Relaxed structures from a DFT study of these cases:
- rutile TiO2 with 2 In for Ti and 2 Ta for Ti in 8 formula units; lowest arrangement found, stress-free
- anatase TiO2 with 2 In for Ti and 2 Ta for Ti in 8 formula units; lowest arrangement found, stress-free
- α-PbO2-type TiO2 with 2 In for Ti and 2 Ta for Ti in 8 formula units; lowest arrangement found, stress-free

They can include metastable forms, forms that only their symmetry keeps from distorting, and reference structures, such as a clean host or a free molecule. Many lattices were held, and may come from another functional. Learned potentials proposed many of the starting structures, and made any amorphous part.

A crystal, started in the rutile structure (InTaTi2O8), loosely relaxed in PBEsol with the lattice free:
{"group": "Cm", "cell": {"a": 13.989, "b": 6.593, "c": 6.752, "beta": 118.75}, "sites": [["In", "2a", 0.122, 0.5, 0.1062], ["In", "2a", 0.1299, 0, 0.6119], ["O", "2a", 0.126, 0.5, 0.4265], ["O", "2a", 0.1264, 0.5, 0.7935], ["O", "2a", 0.1268, 0, 0.9277], ["O", "2a", 0.1272, 0, 0.2908], ["O", "2a", 0.373, 0.5, 0.6562], ["O", "2a", 0.3764, 0.5, 0.0577], ["O", "2a", 0.3769, 0, 0.1706], ["O", "2a", 0.3771, 0, 0.5494], ["O", "4b", 0.2599, 0.295, 0.2387], ["O", "4b", 0.2642, 0.2018, 0.7449], ["O", "4b", 0.4882, 0.2081, 0.9686], ["O", "4b", 0.4931, 0.2955, 0.4741], ["Ta", "2a", 0.2522, 0.5, 0.75], ["Ta", "2a", 0.3766, 0.5, 0.3741], ["Ti", "2a", 0.0109, 0, 0.0061], ["Ti", "2a", 0.2533, 0, 0.2159], ["Ti", "2a", 0.381, 0, 0.8243], ["Ti", "2a", 0.4966, 0, 0.4578]]}

A crystal, started in the rutile structure (InTaTi2O8), loosely relaxed in PBEsol with the lattice free:
{"group": "C2/m", "cell": {"a": 13.99, "b": 6.57, "c": 6.79, "beta": 118.81}, "sites": [["In", "2b", 0, 0.5, 0], ["In", "2c", 0, 0, 0.5], ["O", "4i", 0.0001, 0, 0.8168], ["O", "4i", 0.0009, 0.5, 0.6815], ["O", "4i", 0.2468, 0, 0.0507], ["O", "4i", 0.2483, 0.5, 0.5543], ["O", "8j", 0.1358, 0.2996, 0.1346], ["O", "8j", 0.1367, 0.2059, 0.6357], ["Ta", "4i", 0.1315, 0, 0.1481], ["Ti", "4i", 0.1194, 0.5, 0.6021], ["Ti", "4i", 0.2458, 0, 0.7757]]}

A crystal, started in the rutile structure (InTaTi2O8), loosely relaxed in PBEsol with the lattice free:
{"group": "Ima2", "cell": {"a": 6.62, "b": 6.692, "c": 12.285}, "sites": [["In", "4b", 0.25, 0.7485, 0.3751], ["O", "4b", 0.25, 0.0544, 0.6249], ["O", "4b", 0.25, 0.056, 0.1272], ["O", "4b", 0.25, 0.0664, 0.3746], ["O", "4b", 0.25, 0.0701, 0.8751], ["O", "8c", 0.0432, 0.7484, 0.0102], ["O", "8c", 0.0441, 0.7459, 0.2402], ["Ta", "4b", 0.25, 0.7284, 0.6251], ["Ti", "4b", 0.25, 0.228, 0.7467], ["Ti", "4b", 0.25, 0.231, 0.4931]]}

A crystal, started in the rutile structure (InTaTi2O8), loosely relaxed in PBEsol with the lattice free:
{"group": "Cm", "cell": {"a": 6.673, "b": 6.62, "c": 6.161, "beta": 90.13}, "sites": [["In", "2a", 0.4957, 0, 0.2429], ["O", "2a", 0.1785, 0, 0.2468], ["O", "2a", 0.1978, 0, 0.736], ["O", "2a", 0.3031, 0.5, 0.742], ["O", "2a", 0.3134, 0.5, 0.2414], ["O", "4b", 0.4974, 0.2075, 0.9728], ["O", "4b", 0.4981, 0.2059, 0.512], ["Ta", "2a", 0.0065, 0.5, 0.7432], ["Ti", "2a", 0.0117, 0, 0.5108], ["Ti", "2a", 0.4898, 0.5, 0.0176]]}

A crystal, started in the rutile structure (InTaTi2O8), loosely relaxed in PBEsol with the lattice free:
{"group": "Cm", "cell": {"a": 9.462, "b": 12.251, "c": 6.581, "beta": 134.02}, "sites": [["In", "4b", 0.3693, 0.2517, 0.4949], ["O", "2a", 0.0601, 0, 0.1855], ["O", "2a", 0.0659, 0.5, 0.1906], ["O", "2a", 0.1791, 0, 0.8045], ["O", "2a", 0.1801, 0.5, 0.8054], ["O", "4b", 0.0531, 0.2495, 0.1783], ["O", "4b", 0.1859, 0.2504, 0.8115], ["O", "4b", 0.3701, 0.3864, 0.2921], ["O", "4b", 0.3718, 0.3863, 0.7027], ["O", "4b", 0.3733, 0.1137, 0.7002], ["O", "4b", 0.3733, 0.1135, 0.2978], ["Ta", "4b", 0.3581, 0.1282, 0.9842], ["Ti", "2a", 0.3451, 0.5, 0.4535], ["Ti", "2a", 0.4137, 0, 0.54], ["Ti", "4b", 0.3911, 0.3807, 0.0048]]}

A crystal, started in the rutile structure (InTaTi2O8), relaxed in PBEsol with the lattice free:
{"group": "Ima2", "cell": {"a": 6.572, "b": 6.788, "c": 12.247}, "sites": [["In", "4b", 0.25, 0.2496, 0.9976], ["O", "4b", 0.25, 0.5544, 0.2457], ["O", "4b", 0.25, 0.5569, 0.7518], ["O", "4b", 0.25, 0.5671, 0.9994], ["O", "4b", 0.25, 0.5685, 0.4982], ["O", "8c", 0.0438, 0.2472, 0.8619], ["O", "8c", 0.0499, 0.2472, 0.1346], ["Ta", "4b", 0.25, 0.7334, 0.629], ["Ti", "4b", 0.25, 0.2191, 0.7532], ["Ti", "4b", 0.25, 0.7323, 0.8779]]}

A crystal, started in the rutile structure (InTaTi2O8), relaxed in r2SCAN+rVV10 with the lattice free:
{"group": "Ima2", "cell": {"a": 6.562, "b": 6.74, "c": 12.282}, "sites": [["In", "4b", 0.25, 0.2498, 0.9976], ["O", "4b", 0.25, 0.5536, 0.246], ["O", "4b", 0.25, 0.5545, 0.7511], ["O", "4b", 0.25, 0.5668, 0.9992], ["O", "4b", 0.25, 0.5679, 0.4985], ["O", "8c", 0.0439, 0.2477, 0.8623], ["O", "8c", 0.0497, 0.2476, 0.1341], ["Ta", "4b", 0.25, 0.7353, 0.6295], ["Ti", "4b", 0.25, 0.2253, 0.753], ["Ti", "4b", 0.25, 0.7351, 0.8781]]}

A crystal, started in the rutile structure (InTaTi2O8), relaxed in LDA with the lattice free:
{"group": "Ima2", "cell": {"a": 6.535, "b": 6.679, "c": 12.165}, "sites": [["In", "4b", 0.25, 0.2499, 0.9974], ["O", "4b", 0.25, 0.553, 0.7516], ["O", "4b", 0.25, 0.5538, 0.2466], ["O", "4b", 0.25, 0.5665, 0.9995], ["O", "4b", 0.25, 0.5675, 0.4974], ["O", "8c", 0.0431, 0.2484, 0.8619], ["O", "8c", 0.05, 0.2467, 0.1343], ["Ta", "4b", 0.25, 0.7364, 0.6296], ["Ti", "4b", 0.25, 0.2283, 0.7533], ["Ti", "4b", 0.25, 0.7365, 0.8778]]}

A crystal, started in the columbite structure (InTaTi2O8), loosely relaxed in PBEsol with the lattice free:
{"group": "C2/c", "cell": {"a": 9.347, "b": 11.323, "c": 5.038, "beta": 91.4}, "sites": [["In", "4e", 0, 0.3424, 0.25], ["O", "8f", 0.1156, 0.1858, 0.0782], ["O", "8f", 0.1199, 0.3056, 0.6103], ["O", "8f", 0.1329, 0.0601, 0.5782], ["O", "8f", 0.1463, 0.4523, 0.0575], ["Ta", "4e", 0, 0.1596, 0.75], ["Ti", "8f", 0.2455, 0.4154, 0.7489]]}

A crystal, started in the columbite structure (InTaTi2O8), loosely relaxed in PBEsol with the lattice free:
{"group": "C2", "cell": {"a": 9.335, "b": 11.362, "c": 5.03, "beta": 90.72}, "sites": [["In", "2a", 0, 0.4133, 0], ["In", "2b", 0, 0.0911, 0.5], ["O", "4c", 0.1124, 0.9365, 0.3241], ["O", "4c", 0.1143, 0.5659, 0.8226], ["O", "4c", 0.1202, 0.4463, 0.3579], ["O", "4c", 0.1222, 0.055, 0.8568], ["O", "4c", 0.1293, 0.8126, 0.8334], ["O", "4c", 0.1324, 0.6891, 0.3343], ["O", "4c", 0.1453, 0.2975, 0.8119], ["O", "4c", 0.1476, 0.2009, 0.3066], ["Ta", "4c", 0.2478, 0.8348, 0.5061], ["Ti", "2a", 0, 0.9126, 0], ["Ti", "2b", 0, 0.592, 0.5], ["Ti", "4c", 0.2489, 0.6585, 0.0067]]}

A crystal, started in the columbite structure (2 In, 16 O, 2 Ta and 4 Ti atoms), loosely relaxed in PBEsol with the lattice free:
24
Lattice="0.0456 0.0041 5.0325 4.6839 5.6761 0.0466 -4.6769 5.6703 -0.0375" pbc="T T T"
O -1.409 2.299 0.255
O 3.57 4.939 0.415
O -1.242 7.804 0.375
O -1.16 5.038 0.506
Ti -2.279 3.807 1.195
Ti 0.09 6.692 1.21
In -0.071 1.05 1.261
Ti 2.272 3.834 1.268
O 1.121 5.043 1.955
O -3.627 4.949 2.087
O 1.221 7.791 2.113
O 1.35 2.298 2.21
O -1.379 3.382 2.777
O -1.055 6.391 2.852
O -1.258 9.171 2.908
O 3.546 6.3 3.109
In 0.001 4.659 3.751
Ta -2.276 7.514 3.774
Ti 2.346 7.55 3.756
Ta 0.018 10.324 3.756
O -3.559 6.285 4.47
O 1.092 6.422 4.643
O 1.257 9.202 4.626
O 1.385 3.395 4.729

A crystal, started in the columbite structure (2 In, 16 O, 2 Ta and 4 Ti atoms), loosely relaxed in PBEsol with the lattice free:
24
Lattice="0.0452 -0.0037 5.0383 4.674 5.6705 0.0375 -4.6755 5.6717 -0.0459" pbc="T T T"
O -1.331 2.284 0.303
O 3.622 4.925 0.393
O -1.236 7.823 0.395
O -1.12 5.045 0.531
Ti -2.373 3.86 1.211
In 0.072 0.985 1.252
Ti 2.375 3.832 1.313
Ta -0.064 6.662 1.292
O 1.155 5.048 1.98
O -3.565 4.917 2.107
O 1.26 7.822 2.103
O 1.4 2.3 2.236
O -1.343 3.388 2.786
O -1.045 6.399 2.919
O -1.184 9.224 2.898
O 3.599 6.282 3.074
In 0.049 4.604 3.778
Ti -2.396 7.572 3.78
Ta 2.401 7.552 3.785
Ti 0.004 10.295 3.784
O -3.496 6.3 4.434
O 1.295 9.187 4.631
O 1.106 6.385 4.654
O 1.429 3.383 4.769

A crystal, started in the columbite structure (InTaTi2O8), loosely relaxed in PBEsol with the lattice free:
{"group": "Cc", "cell": {"a": 9.361, "b": 11.36, "c": 5.032, "beta": 90.58}, "sites": [["In", "4a", 0.2444, 0.3399, 0.7468], ["O", "4a", 0.1021, 0.4526, 0.9434], ["O", "4a", 0.1172, 0.0591, 0.4127], ["O", "4a", 0.1265, 0.3049, 0.391], ["O", "4a", 0.1366, 0.1867, 0.926], ["O", "4a", 0.3632, 0.1848, 0.5738], ["O", "4a", 0.369, 0.3043, 0.1027], ["O", "4a", 0.3806, 0.0638, 0.0825], ["O", "4a", 0.3949, 0.4515, 0.5579], ["Ta", "4a", 0.0059, 0.0898, 0.742], ["Ti", "4a", 0.0039, 0.4141, 0.2589], ["Ti", "4a", 0.263, 0.1609, 0.2579]]}

A crystal, started in the columbite structure (InTaTi2O8), relaxed in PBEsol with the lattice free:
{"group": "P-1", "cell": {"a": 5.028, "b": 7.347, "c": 7.356, "alpha": 101.16, "beta": 90.28, "gamma": 90.6}, "sites": [["In", "2i", 0.2466, 0.3348, 0.6561], ["O", "2i", 0.0603, 0.5974, 0.6935], ["O", "2i", 0.0709, 0.298, 0.9246], ["O", "2i", 0.0856, 0.0724, 0.1941], ["O", "2i", 0.1124, 0.8176, 0.4272], ["O", "2i", 0.3983, 0.5762, 0.184], ["O", "2i", 0.4172, 0.8086, 0.9338], ["O", "2i", 0.4238, 0.0687, 0.7003], ["O", "2i", 0.4428, 0.3042, 0.4005], ["Ta", "2i", 0.2571, 0.3333, 0.158], ["Ti", "2i", 0.2436, 0.8373, 0.6602], ["Ti", "2i", 0.2574, 0.8474, 0.1685]]}

A crystal, started in the columbite structure (InTaTi2O8), loosely relaxed in r2SCAN+rVV10 with the lattice free:
{"group": "P-1", "cell": {"a": 5.031, "b": 7.336, "c": 7.34, "alpha": 101.08, "beta": 90.33, "gamma": 90.62}, "sites": [["In", "2i", 0.2463, 0.3361, 0.6547], ["O", "2i", 0.0576, 0.5973, 0.6928], ["O", "2i", 0.0714, 0.2994, 0.9239], ["O", "2i", 0.0864, 0.0721, 0.1931], ["O", "2i", 0.111, 0.8179, 0.4273], ["O", "2i", 0.4002, 0.576, 0.1836], ["O", "2i", 0.4165, 0.809, 0.9337], ["O", "2i", 0.4228, 0.0697, 0.6994], ["O", "2i", 0.4448, 0.305, 0.4005], ["Ta", "2i", 0.2576, 0.3332, 0.1571], ["Ti", "2i", 0.2437, 0.8381, 0.6609], ["Ti", "2i", 0.2573, 0.8467, 0.1696]]}

A crystal, started in the columbite structure (InTaTi2O8), loosely relaxed in LDA with the lattice free:
{"group": "P-1", "cell": {"a": 4.99, "b": 7.283, "c": 7.286, "alpha": 101.02, "beta": 90.25, "gamma": 90.57}, "sites": [["In", "2i", 0.246, 0.3344, 0.655], ["O", "2i", 0.0601, 0.5965, 0.6929], ["O", "2i", 0.0701, 0.2982, 0.9234], ["O", "2i", 0.0855, 0.0734, 0.1938], ["O", "2i", 0.113, 0.818, 0.4268], ["O", "2i", 0.3999, 0.578, 0.1832], ["O", "2i", 0.4155, 0.8092, 0.9326], ["O", "2i", 0.423, 0.0688, 0.7001], ["O", "2i", 0.443, 0.3052, 0.4007], ["Ta", "2i", 0.258, 0.3339, 0.1574], ["Ti", "2i", 0.2432, 0.8374, 0.6617], ["Ti", "2i", 0.2571, 0.8472, 0.1695]]}
